Relaxed structures: R-3m KBiS2(10-14) on F-43m GaAs(110)

2 cells of KBiS2(10-14) on 3 of GaAs(110), with [1-210] along [1-10]; the film is strained by −2.8% and −3.2% in the plane and +1.1% along its normal. The learned potential PET-MAD placed the film on the substrate, for up to three pairs of terminations. DFT then relaxed up to 6 Å on each side of the interface, with the rest of the substrate held and the rest of the film rigid, and the same atoms of each slab alone.

The interface (36 As, 14 Bi, 36 Ga, 14 K and 28 S atoms), relaxed in r2SCAN+rVV10:
128
Lattice="3.9949 0 0 0 16.9491 0 0 0 57.6" pbc="T T F"
As 3.987 1.229 7.043
As 3.987 6.878 7.043
As 3.987 12.528 7.043
Ga 1.99 2.421 7.712
Ga 1.99 8.071 7.712
Ga 1.99 13.72 7.712
Ga 3.994 0.015 9.196
Ga 3.994 5.665 9.196
Ga 3.994 11.314 9.196
As 1.995 4.246 9.296
As 1.995 9.896 9.296
As 1.995 15.546 9.296
As 3.994 1.387 11.262
Ga 1.997 2.811 11.294
As 3.994 7.037 11.262
Ga 1.997 8.46 11.294
As 3.994 12.687 11.262
Ga 1.997 14.11 11.294
Ga 0 0 13.276
As 1.998 4.237 13.276
Ga 0 5.65 13.276
As 1.998 9.887 13.276
Ga 0 11.299 13.276
As 1.998 15.537 13.276
As 0 1.412 15.273
Ga 1.998 2.825 15.273
As 0 7.062 15.273
Ga 1.998 8.475 15.273
As 0 12.712 15.273
Ga 1.998 14.124 15.273
Ga 0 0 17.27
As 1.998 4.237 17.27
Ga 0 5.65 17.27
As 1.998 9.887 17.27
Ga 0 11.299 17.27
As 1.998 15.537 17.27
As 0 1.412 19.268
Ga 1.998 2.825 19.268
As 0 7.062 19.268
Ga 1.998 8.475 19.268
As 0 12.712 19.268
Ga 1.998 14.124 19.268
Ga 0 0 21.265
As 1.998 4.237 21.265
Ga 0 5.65 21.265
As 1.998 9.887 21.265
Ga 0 11.299 21.265
As 1.998 15.537 21.265
As 0 1.412 23.263
Ga 1.998 2.825 23.263
As 0 7.062 23.263
Ga 1.998 8.475 23.263
As 0 12.712 23.263
Ga 1.998 14.124 23.263
As 1.999 4.292 25.195
Ga 0.001 11.274 25.234
Ga 0.001 5.679 25.288
As 1.998 9.855 25.29
As 1.998 15.509 25.284
Ga 0.001 16.941 25.277
As 0.002 1.506 27.168
Ga 1.999 2.891 27.159
Ga 1.999 8.377 27.266
As 0.002 12.71 27.263
Ga 1.999 14.131 27.329
As 0.002 6.981 27.394
Ga 0.001 10.864 28.784
Ga 0.003 0.16 29.183
As 2 15.702 29.179
As 1.999 3.963 29.274
Ga 0.002 5.294 29.286
As 1.999 9.67 29.409
S 0.004 0.907 31.391
S 0.003 5.813 31.683
Bi 2 7.738 32.048
K 2.001 11.809 32.034
Bi 2.001 15.755 31.955
K 2.002 3.134 32.236
S 0.004 13.973 32.153
S 0.003 9.63 32.504
S 2 7.415 34.755
K 0.003 5.167 35.064
Bi 0.003 9.42 35.163
K 0.003 13.636 35.217
S 2 15.975 35.211
Bi 0.002 0.846 35.373
S 2 11.334 35.379
S 2 2.891 35.461
S 0.003 0.847 38.067
S 0.003 9.322 38.067
Bi 2 2.802 38.236
K 2 7.04 38.237
Bi 2 11.276 38.236
K 2 15.515 38.237
S 0.003 4.756 38.408
S 0.003 13.231 38.408
S 2 2.714 41.088
S 2 11.189 41.088
K 0.003 0.433 41.258
Bi 0.002 4.669 41.257
K 0.003 8.908 41.258
Bi 0.002 13.143 41.257
S 2 6.623 41.429
S 2 15.098 41.429
S 0.003 4.582 44.11
S 0.003 13.056 44.11
K 2 2.3 44.28
Bi 2 6.536 44.278
K 2 10.775 44.28
Bi 2 15.01 44.278
S 0.003 0.016 44.45
S 0.003 8.49 44.45
S 2.003 6.425 47.17
S 2.003 14.899 47.17
K 0.009 4.162 47.296
K 0.009 12.636 47.296
Bi 0.006 8.309 47.411
Bi 0.006 16.784 47.411
S 2.005 1.878 47.592
S 2.005 10.353 47.592
S 0.006 8.283 50.092
S 0.006 16.758 50.092
Bi 1.996 1.906 50.213
Bi 1.996 10.381 50.213
S 0.004 3.723 50.385
S 0.004 12.197 50.385
K 2.007 6.026 50.535
K 2.007 14.5 50.535

The strained slab of R-3m KBiS2(10-14) alone (14 Bi, 14 K and 28 S atoms), relaxed in r2SCAN+rVV10:
56
Lattice="3.9949 0 0 0 16.9491 0 0 0 32" pbc="T T F"
K 2.001 3.304 6.74
K 2.001 11.779 6.739
S 0.002 5.614 6.881
S 0.002 14.089 6.881
Bi 1.998 7.439 7.076
Bi 1.999 15.914 7.076
S 0.003 1.044 7.18
S 0.003 9.52 7.179
S 2 7.459 9.694
S 2 15.934 9.694
Bi 0.002 1.033 9.87
Bi 0.002 9.507 9.87
K 0.003 5.18 9.968
K 0.003 13.655 9.969
S 2 2.917 10.091
S 2 11.391 10.091
S 0.001 0.849 12.815
S 0.001 9.323 12.815
Bi 1.998 2.803 12.984
K 1.999 7.042 12.986
Bi 1.998 11.278 12.984
K 1.999 15.517 12.986
S 0.001 4.757 13.156
S 0.001 13.232 13.156
S 1.999 2.716 15.836
S 1.999 11.191 15.836
K 0.001 0.434 16.007
Bi 0.001 4.67 16.005
K 0.001 8.909 16.007
Bi 0.001 13.145 16.005
S 1.999 6.625 16.177
S 1.999 15.099 16.177
S 0.001 4.583 18.858
S 0.001 13.058 18.858
K 1.999 2.302 19.028
Bi 1.998 6.537 19.026
K 1.999 10.776 19.028
Bi 1.998 15.012 19.026
S 0.001 0.017 19.198
S 0.001 8.492 19.198
S 2.002 6.426 21.918
S 2.002 14.901 21.918
K 0.007 4.163 22.044
K 0.007 12.638 22.044
Bi 0.005 8.311 22.159
Bi 0.005 16.786 22.159
S 2.004 1.88 22.34
S 2.004 10.354 22.34
S 0.005 8.285 24.84
S 0.005 16.759 24.84
Bi 1.995 1.908 24.961
Bi 1.995 10.382 24.961
S 0.003 3.724 25.133
S 0.003 12.199 25.133
K 2.005 6.027 25.283
K 2.005 14.502 25.283
